Relaxed structures from a DFT study of SiH2 adsorbed on Ni/Si-terminated NiSi(010) (axes b < a < c)

They can include metastable forms and reference structures, such as a clean host or a free molecule. Learned potentials proposed many of the starting structures, and made any amorphous part.

A slab (H2Ni40Si41), relaxed in rev-vdW-DF2 with the first 32 atoms held:
83
Lattice="11.2008 0 0 -5.6004 10.3126 0 0 0 22.5" pbc="T T F"
Ni 1.742 0.04 6
Ni 7.342 0.04 6
Si -0.473 0.931 6
Si 5.128 0.931 6
Ni 1.058 2.618 6
Ni 6.659 2.618 6
Si 3.273 3.509 6
Si 8.873 3.509 6
Ni 1.742 5.196 6
Ni 7.343 5.196 6
Si -0.473 6.087 6
Si 5.128 6.087 6
Ni 1.058 7.774 6
Ni 6.659 7.774 6
Si -2.328 8.666 6
Si 3.273 8.666 6
Si 2.328 1.647 7.682
Si 7.928 1.647 7.682
Ni -1.058 2.538 7.682
Ni 4.542 2.538 7.682
Si 0.473 4.225 7.682
Si 6.073 4.225 7.682
Ni -1.742 5.117 7.682
Ni 3.858 5.117 7.682
Si -3.273 6.803 7.682
Si 2.328 6.803 7.682
Ni -1.058 7.695 7.682
Ni 4.542 7.695 7.682
Si 0.473 9.382 7.682
Si 6.073 9.382 7.682
Ni -1.742 10.273 7.682
Ni 3.858 10.273 7.682
Ni 1.762 0.043 9.343
Ni 7.341 0.045 9.343
Si -0.45 0.949 9.34
Si 5.143 0.945 9.343
Si 3.256 3.513 9.35
Si 8.867 3.51 9.347
Ni 7.353 5.204 9.341
Si 5.166 6.093 9.331
Si 3.26 8.676 9.326
Ni 1.053 2.641 9.371
Ni 6.665 2.64 9.379
Ni 1.726 5.207 9.392
Si -0.479 6.098 9.354
Ni 1.044 7.782 9.358
Ni 6.674 7.788 9.359
Si -2.319 8.644 9.373
Si 2.353 1.637 11.025
Si 7.946 1.622 11.021
Ni -1.086 2.542 11.04
Ni 4.539 2.549 11.023
Ni -1.754 5.104 11.008
Ni 3.887 5.135 10.977
Si 2.372 6.839 11.011
Ni 4.544 7.716 10.975
Si 0.453 9.352 11.031
Si 6.075 9.393 11.018
Ni -1.724 10.271 11.002
Ni 3.889 10.275 10.991
Si 0.414 4.248 11.076
Si 6.087 4.255 11.067
Si -3.293 6.762 11.068
Ni -1.09 7.663 11.102
Ni 7.355 0.048 12.549
Ni 1.07 2.647 12.542
Ni 6.652 2.625 12.531
Ni 1.789 5.262 12.511
Ni 1.735 0.083 12.574
Si 5.213 0.884 12.643
Si 3.187 3.503 12.623
Si 5.143 6.106 12.64
Ni 1.123 7.826 12.578
Ni 6.628 7.835 12.57
Si -0.399 0.91 12.652
Si 8.773 3.397 12.716
Ni 7.293 5.24 12.731
Si -2.419 8.68 12.662
Si 3.265 8.651 12.686
Si -0.349 6.096 12.753
H -3.217 5.967 14.084
Si -1.881 5.078 14.197
H -1.771 4.903 15.682

A slab (H2Ni40Si41), relaxed in rev-vdW-DF2 with the first 32 atoms held:
83
Lattice="11.2008 0 0 -5.6004 10.3126 0 0 0 22.5" pbc="T T F"
Ni 1.742 0.04 6
Ni 7.342 0.04 6
Si -0.473 0.931 6
Si 5.128 0.931 6
Ni 1.058 2.618 6
Ni 6.659 2.618 6
Si 3.273 3.509 6
Si 8.873 3.509 6
Ni 1.742 5.196 6
Ni 7.343 5.196 6
Si -0.473 6.087 6
Si 5.128 6.087 6
Ni 1.058 7.774 6
Ni 6.659 7.774 6
Si -2.328 8.666 6
Si 3.273 8.666 6
Si 2.328 1.647 7.682
Si 7.928 1.647 7.682
Ni -1.058 2.538 7.682
Ni 4.542 2.538 7.682
Si 0.473 4.225 7.682
Si 6.073 4.225 7.682
Ni -1.742 5.117 7.682
Ni 3.858 5.117 7.682
Si -3.273 6.803 7.682
Si 2.328 6.803 7.682
Ni -1.058 7.695 7.682
Ni 4.542 7.695 7.682
Si 0.473 9.382 7.682
Si 6.073 9.382 7.682
Ni -1.742 10.273 7.682
Ni 3.858 10.273 7.682
Ni 7.354 0.049 9.341
Si -0.442 0.919 9.335
Si 8.859 3.523 9.335
Ni 7.339 5.202 9.343
Si -0.462 6.086 9.346
Si 5.143 6.091 9.347
Si -2.339 8.678 9.34
Si 3.277 8.668 9.35
Ni 1.75 0.051 9.375
Si 5.133 0.961 9.353
Ni 1.061 2.634 9.351
Ni 6.657 2.645 9.382
Si 3.268 3.513 9.36
Ni 1.738 5.206 9.382
Ni 1.061 7.787 9.358
Ni 6.658 7.785 9.354
Si 7.953 1.605 11.007
Ni -1.054 2.522 10.962
Si 0.428 4.241 11.049
Ni -1.735 5.105 11.027
Ni 3.865 5.135 11.02
Si -3.257 6.77 11.009
Si 2.348 6.815 11.038
Ni -1.074 7.699 10.986
Ni 4.556 7.689 11.033
Si 0.451 9.389 11.01
Ni -1.727 10.31 11.012
Ni 3.906 10.26 11.025
Si 2.321 1.669 11.055
Ni 4.506 2.571 11.082
Si 6.08 4.266 11.093
Si 6.108 9.333 11.083
Ni 6.68 2.627 12.539
Ni 1.062 7.837 12.541
Ni 1.766 0.068 12.581
Ni 7.34 0.063 12.56
Ni 1.024 2.677 12.588
Si 8.798 3.403 12.584
Ni 1.645 5.289 12.579
Si -0.378 0.904 12.658
Si 5.214 0.904 12.669
Si 3.132 3.571 12.684
Si 5.17 6.07 12.688
Ni 6.766 7.726 12.652
Si 3.199 8.646 12.666
Si -2.311 8.702 12.677
Ni 7.361 5.21 12.792
Si -0.532 6.205 12.787
Si -2.541 6.662 14.067
H 7.799 5.19 14.32
H -2.549 6.996 15.53

A slab (H2Ni40Si41), relaxed in rev-vdW-DF2 with the first 32 atoms held:
83
Lattice="11.2008 0 0 -5.6004 10.3126 0 0 0 22.5" pbc="T T F"
Ni 1.742 0.04 6
Ni 7.342 0.04 6
Si -0.473 0.931 6
Si 5.128 0.931 6
Ni 1.058 2.618 6
Ni 6.659 2.618 6
Si 3.273 3.509 6
Si 8.873 3.509 6
Ni 1.742 5.196 6
Ni 7.343 5.196 6
Si -0.473 6.087 6
Si 5.128 6.087 6
Ni 1.058 7.774 6
Ni 6.659 7.774 6
Si -2.328 8.666 6
Si 3.273 8.666 6
Si 2.328 1.647 7.682
Si 7.928 1.647 7.682
Ni -1.058 2.538 7.682
Ni 4.542 2.538 7.682
Si 0.473 4.225 7.682
Si 6.073 4.225 7.682
Ni -1.742 5.117 7.682
Ni 3.858 5.117 7.682
Si -3.273 6.803 7.682
Si 2.328 6.803 7.682
Ni -1.058 7.695 7.682
Ni 4.542 7.695 7.682
Si 0.473 9.382 7.682
Si 6.073 9.382 7.682
Ni -1.742 10.273 7.682
Ni 3.858 10.273 7.682
Si -0.465 0.936 9.347
Si 5.15 0.951 9.331
Ni 6.666 2.638 9.339
Si 3.279 3.521 9.34
Ni 1.753 5.201 9.331
Si -0.46 6.095 9.344
Si -2.352 8.665 9.348
Ni 1.718 0.049 9.402
Ni 7.354 0.043 9.356
Ni 1.054 2.631 9.353
Si 8.874 3.508 9.354
Ni 7.354 5.202 9.354
Si 5.144 6.107 9.355
Ni 1.067 7.788 9.384
Ni 6.649 7.793 9.38
Si 3.278 8.656 9.361
Si 2.362 1.703 11.022
Si 7.933 1.655 11.022
Ni -1.066 2.528 11.038
Ni 4.547 2.559 11.017
Si 0.469 4.22 11.018
Ni -1.712 5.104 11.01
Ni 3.906 5.118 11.016
Si -3.249 6.775 11.037
Si 2.342 6.755 11.022
Ni -1.079 7.687 11.021
Si 0.419 9.403 11.016
Ni -1.752 10.297 10.966
Ni 3.864 10.268 11.01
Si 6.113 4.191 11.057
Ni 4.506 7.697 11.099
Si 6.017 9.392 11.095
Ni 1.77 0.124 12.52
Ni 1.03 7.792 12.507
Ni 7.291 0.09 12.608
Si 5.167 0.915 12.618
Ni 6.695 2.62 12.63
Ni 1.123 2.712 12.583
Ni 1.738 5.221 12.572
Ni 7.393 5.188 12.592
Ni 6.689 7.792 12.556
Si -2.411 8.678 12.627
Si -0.356 1.011 12.734
Si 8.855 3.449 12.721
Si 3.262 3.528 12.704
Si -0.405 6.044 12.669
Si 5.267 6.03 12.652
Si 3.115 8.637 12.701
Si 8.995 0.418 14.033
H 3.992 8.999 14.027
H 8.962 0.379 15.538
